Relaxed structures from a DFT study of interstitial H in SiO2 (P3221)

They can include metastable forms, forms that only their symmetry keeps from distorting, and reference structures, such as a clean host or a free molecule. Many lattices were held, and may come from another functional. Learned potentials proposed many of the starting structures, and made any amorphous part.

A supercell with the defect (1 H, 48 O and 24 Si atoms, charge +1), relaxed in r2SCAN:
73
Lattice="0 -8.5203 -5.416 0 8.5203 -5.416 9.8384 0 -5.416" pbc="T T T"
O 8.157 0.606 -13.823
O 6.288 -1.151 -13.273
O 8.824 3.103 -13.285
Si 9.598 -4.266 -12.629
Si 7.214 0.011 -12.641
Si 9.77 4.237 -12.643
O 8.693 -3.106 -11.985
O 6.274 1.165 -12.026
O 8.88 5.404 -11.94
O 8.156 -0.592 -11.474
O 5.697 3.67 -11.453
O 3.191 -0.613 -11.446
Si 3.738 -2.004 -10.851
Si 8.577 6.516 -10.853
Si 8.66 -1.978 -10.822
Si 6.209 2.267 -10.842
O 7.695 -5.985 -10.193
O 5.167 -1.766 -10.161
O 2.725 2.52 -10.191
O 7.678 2.486 -10.213
H 0.256 -0.533 -9.994
O 2.676 -2.536 -9.729
O 0.275 1.641 -9.74
O 5.2 1.758 -9.686
O 7.662 -2.46 -9.648
O 7.687 5.99 -9.643
Si 8.683 -6.524 -9.038
Si 6.195 -2.257 -9.015
Si 3.745 2.009 -9.041
Si 8.665 1.994 -9.035
Si 6.208 6.24 -9.003
Si 1.338 -2.277 -8.921
O 5.704 -3.654 -8.38
O 0.646 -3.62 -8.434
O 3.209 0.619 -8.413
O 8.149 0.601 -8.4
O 5.698 4.854 -8.376
O 3.815 3.105 -7.857
O 8.68 3.107 -7.858
O 3.829 -5.417 -7.84
O 1.404 -1.149 -7.802
O 6.252 -1.141 -7.84
Si 4.762 -4.26 -7.214
Si 2.348 0.029 -7.186
Si 7.188 0.023 -7.243
Si 4.749 4.251 -7.215
O 1.367 -7.375 -6.619
O 3.813 -3.099 -6.609
O 6.288 1.177 -6.582
O 3.809 5.414 -6.605
O 1.373 1.134 -6.55
O 0.735 -4.878 -6.076
O 3.309 -0.583 -6.052
O 8.13 -0.61 -6.061
O 0.853 3.646 -6.049
O 5.671 3.663 -6.027
Si 1.29 -6.259 -5.452
Si 3.789 -1.992 -5.427
Si 1.33 2.256 -5.384
Si 6.226 2.285 -5.404
O 0.299 -1.77 -4.791
O 5.259 -1.79 -4.795
O 2.794 2.479 -4.757
O 0.226 7.003 -4.65
O 2.779 -2.472 -4.265
O 0.308 1.792 -4.222
O 5.262 1.759 -4.221
Si 1.315 -2.255 -3.632
Si 3.797 1.985 -3.592
O 0.821 -3.651 -2.991
O 3.283 0.587 -2.971
O 1.363 -1.146 -2.453
Si 2.314 -0.002 -1.83

A supercell with the defect (1 H, 96 O and 48 Si atoms, charge +1), relaxed in PBEsol:
145
Lattice="-12.2981 4.2602 0 -2.4596 -12.7805 0 7.3788 4.2602 10.8321" pbc="T T T"
Si -3.634 -6.258 0.019
Si -10.948 -1.995 0.009
Si -6.068 -1.979 0.004
Si -1.246 -1.904 0.021
O -4.624 -10.29 0.595
O -7.071 -6.063 0.616
O -2.137 -6.035 0.604
O -9.47 -1.775 0.627
O -4.583 -1.726 0.618
O -12.104 -6.092 0.712
O -7.112 2.514 0.681
O 0.217 -1.359 0.81
H 0.226 -0.328 0.912
O -2.25 -11.403 1.042
O -9.639 1.776 1.05
O -9.564 -6.763 1.141
O -4.601 -6.766 1.219
O -11.952 -2.458 1.196
O -7.017 -2.495 1.218
O -2.152 -2.455 1.222
O -4.627 1.769 1.176
Si -3.66 -10.877 1.756
Si -11.008 -6.546 1.826
Si -6.093 -6.548 1.817
Si -1.145 -6.522 1.793
Si -8.502 -2.28 1.829
Si -3.66 -2.264 1.837
Si -6.092 1.99 1.833
Si -10.971 2.051 1.881
O 0.613 -3.576 2.3
O -1.625 -7.932 2.423
O -9.029 -3.683 2.444
O -4.164 -3.69 2.401
O -6.602 0.577 2.437
O -1.798 0.553 2.413
O -11.462 -7.962 2.481
O -6.604 -7.949 2.456
O -3.421 -9.761 2.893
O -10.951 -5.415 2.985
O -6.079 -5.417 2.983
O -1.152 -5.396 2.969
O -8.495 -1.156 3.007
O -6.041 3.088 3.025
O -3.632 -1.192 3.056
O 1.441 -1.175 3.093
Si -2.576 -8.554 3.577
Si -7.555 -8.528 3.641
Si -9.999 -4.26 3.613
Si -5.1 -4.283 3.598
Si -0.209 -4.233 3.572
Si -7.537 -0.006 3.632
Si -2.694 -0.012 3.655
Si -9.909 4.269 3.706
O -8.508 -7.362 4.243
O -3.577 -7.431 4.182
O -10.951 -3.089 4.203
O -6.009 -3.106 4.239
O -1.119 -3.075 4.234
O -8.467 1.179 4.244
O -3.625 1.149 4.288
O 1.394 1.153 4.258
O -4.14 -4.906 4.748
O 0.828 -4.814 4.675
O -1.666 -9.123 4.793
O -9.089 -4.854 4.82
O -6.601 -0.595 4.818
O -1.68 -0.568 4.793
O -4.17 3.664 4.84
O -8.984 3.679 4.891
Si -3.611 -6.308 5.362
Si -8.535 -6.25 5.427
Si 1.323 -6.208 5.357
Si -6.058 -1.997 5.423
Si -1.135 -1.961 5.42
Si 1.325 2.273 5.438
Si -8.494 2.243 5.477
Si -3.627 2.273 5.469
O -2.136 -6.055 5.984
O -7.047 -6.004 6.024
O -9.494 -1.718 5.979
O -4.581 -1.733 6.039
O 0.354 -1.725 6.014
O -2.119 2.507 6.017
O -7.028 2.437 6.13
O 2.805 2.514 6.05
O -4.59 -6.819 6.554
O 0.34 -6.687 6.56
O -7.049 -2.52 6.602
O -2.103 -2.475 6.612
O 2.787 -2.538 6.626
O 0.337 1.747 6.612
O -7.032 6.011 6.638
O -4.559 1.78 6.708
Si -6.054 -6.549 7.184
Si -1.146 -6.523 7.185
Si -3.589 -2.254 7.214
Si 1.304 -2.264 7.222
Si -8.537 -2.244 7.181
Si -1.147 1.997 7.216
Si 3.777 1.981 7.235
Si -6.04 1.99 7.337
O -1.634 -7.936 7.82
O 3.194 -7.892 7.812
O -4.103 -3.686 7.779
O 0.74 -3.661 7.815
O -1.695 0.603 7.835
O -4.144 4.847 7.821
O 3.246 0.586 7.862
O -6.518 0.596 8.017
O -5.98 -5.454 8.388
O -1.143 -5.415 8.377
O 3.797 -5.391 8.362
O -3.563 -1.174 8.428
O 1.344 -1.158 8.41
O -1.099 3.118 8.391
O 3.809 3.089 8.427
O -6.033 3.154 8.484
Si 2.246 -8.472 8.988
Si -5.037 -4.269 8.958
Si -0.201 -4.251 8.999
Si -2.617 0.001 9.028
Si 2.29 -0.002 9.04
Si -0.133 4.267 9.001
Si -7.576 -0.019 9.086
Si -5.012 4.272 9.057
O 1.289 -7.336 9.62
O -6.007 -3.115 9.561
O -1.152 -3.095 9.618
O -1.073 5.447 9.606
O 3.762 -3.118 9.674
O -3.573 1.144 9.667
O 1.351 1.166 9.657
O -5.831 5.49 9.777
O -4.123 -4.817 10.186
O 0.739 -4.831 10.197
O -1.661 -0.576 10.207
O 3.227 -0.594 10.229
O -4.041 3.679 10.205
O 0.778 3.678 10.21
O 5.663 3.741 10.199
O -6.767 -0.7 10.334
Si 1.26 -6.232 10.815
Si -6.136 -2.103 10.817
Si -1.168 -1.995 10.813
Si -1.153 6.549 10.786

A supercell with the defect (1 H, 96 O and 48 Si atoms, charge +1), relaxed in RPBE:
145
Lattice="-12.2981 4.2602 0 -2.4596 -12.7805 0 7.3788 4.2602 10.8321" pbc="T T T"
Si -3.625 -6.245 0.013
Si -10.961 -1.997 0.011
Si -6.072 -1.976 0.002
O -4.6 -10.266 0.6
O -7.047 -6.027 0.606
O -2.121 -6.017 0.596
O -9.473 -1.765 0.614
O -4.575 -1.728 0.607
O -12.036 -6.039 0.664
O -7.081 2.526 0.653
O -12.051 2.811 0.766
H 0.263 -0.455 0.876
O -2.194 -11.279 1.102
O -9.586 1.737 1.094
O -9.526 -6.776 1.169
O -4.584 -6.773 1.221
O -11.947 -2.49 1.21
O -7.016 -2.506 1.221
O -2.145 -2.499 1.222
O -4.602 1.759 1.193
Si -3.642 -10.843 1.781
Si -10.993 -6.54 1.816
Si -6.084 -6.546 1.814
Si -1.15 -6.54 1.796
Si -8.51 -2.284 1.824
Si -3.658 -2.275 1.834
Si -6.082 1.987 1.828
Si -10.941 1.997 1.899
O 0.647 -3.633 2.323
O -11.493 -7.964 2.44
O -6.61 -7.959 2.428
O -1.658 -7.957 2.407
O -9.039 -3.695 2.433
O -4.169 -3.701 2.406
O -1.752 0.545 2.399
O -6.605 0.567 2.421
O -3.5 -9.742 2.961
O -10.959 -5.43 3.006
O -6.08 -5.433 3.007
O -1.161 -5.424 2.992
O -8.514 -1.16 3.009
O -3.622 -1.188 3.044
O -6.055 3.085 3.03
O 1.408 -1.179 3.079
Si -7.558 -8.522 3.631
Si -2.605 -8.538 3.598
Si -10.004 -4.261 3.619
Si -5.112 -4.276 3.613
Si -0.217 -4.255 3.594
Si -7.55 -0.001 3.623
Si -2.673 -0.006 3.637
Si -9.937 4.281 3.68
O -8.515 -7.35 4.232
O -3.587 -7.388 4.196
O -10.966 -3.087 4.206
O -6.042 -3.093 4.229
O -1.137 -3.076 4.22
O -8.497 1.191 4.215
O -3.615 1.168 4.246
O 1.363 1.17 4.235
O 0.81 -4.811 4.726
O -1.671 -9.095 4.811
O -4.146 -4.861 4.788
O -9.077 -4.834 4.832
O -6.611 -0.572 4.826
O -1.679 -0.56 4.803
O -4.156 3.687 4.833
O -9.003 3.703 4.872
Si -3.604 -6.271 5.389
Si -8.527 -6.243 5.429
Si 1.323 -6.218 5.381
Si -6.064 -1.984 5.424
Si -1.14 -1.966 5.421
Si -3.613 2.281 5.444
Si 1.322 2.283 5.434
Si -8.501 2.261 5.452
O -7.031 -5.999 6.023
O -2.114 -6.019 5.994
O -9.483 -1.718 5.987
O -4.573 -1.73 6.025
O 0.358 -1.731 6.008
O -2.105 2.516 6.009
O 2.815 2.519 6.032
O -7.017 2.469 6.073
O -4.567 -6.798 6.596
O 0.355 -6.719 6.593
O -7.034 -2.517 6.623
O -2.103 -2.496 6.62
O 2.803 -2.533 6.625
O 0.349 1.739 6.621
O -7.021 6.007 6.647
O -4.552 1.757 6.673
Si -6.051 -6.546 7.203
Si -1.142 -6.527 7.202
Si -8.532 -2.253 7.198
Si -3.597 -2.265 7.216
Si 1.311 -2.273 7.221
Si -1.145 1.987 7.218
Si 3.777 1.978 7.231
Si -6.043 1.978 7.285
O -1.649 -7.95 7.813
O 3.208 -7.919 7.813
O -4.121 -3.698 7.789
O 0.755 -3.683 7.81
O -1.694 0.581 7.826
O 3.244 0.573 7.848
O -4.131 4.828 7.819
O -6.552 0.573 7.931
O -6.02 -5.452 8.419
O -1.144 -5.426 8.408
O 3.778 -5.409 8.397
O -3.583 -1.181 8.434
O 1.333 -1.168 8.42
O -1.117 3.103 8.408
O 3.79 3.087 8.433
O -6.04 3.121 8.46
Si 2.245 -8.478 8.993
Si -5.064 -4.262 8.981
Si -0.192 -4.25 9.01
Si -2.63 -0.001 9.028
Si 2.282 0 9.037
Si -5.03 4.25 9.04
Si -0.148 4.264 9.005
Si -7.576 -0.005 9.062
O 1.296 -7.327 9.623
O -6.032 -3.097 9.585
O -1.148 -3.081 9.614
O 3.763 -3.092 9.647
O -3.594 1.156 9.648
O 1.331 1.174 9.64
O -1.096 5.452 9.598
O -5.901 5.464 9.719
O -4.148 -4.813 10.218
O 0.753 -4.812 10.219
O -1.675 -0.561 10.225
O 3.229 -0.568 10.239
O -4.077 3.689 10.228
O 0.775 3.695 10.223
O 5.664 3.728 10.212
O -6.708 -0.63 10.303
Si 1.279 -6.222 10.827
Si -6.106 -2.041 10.822
Si -1.156 -1.983 10.82
Si 6.113 2.315 10.829
Si -1.144 6.548 10.793
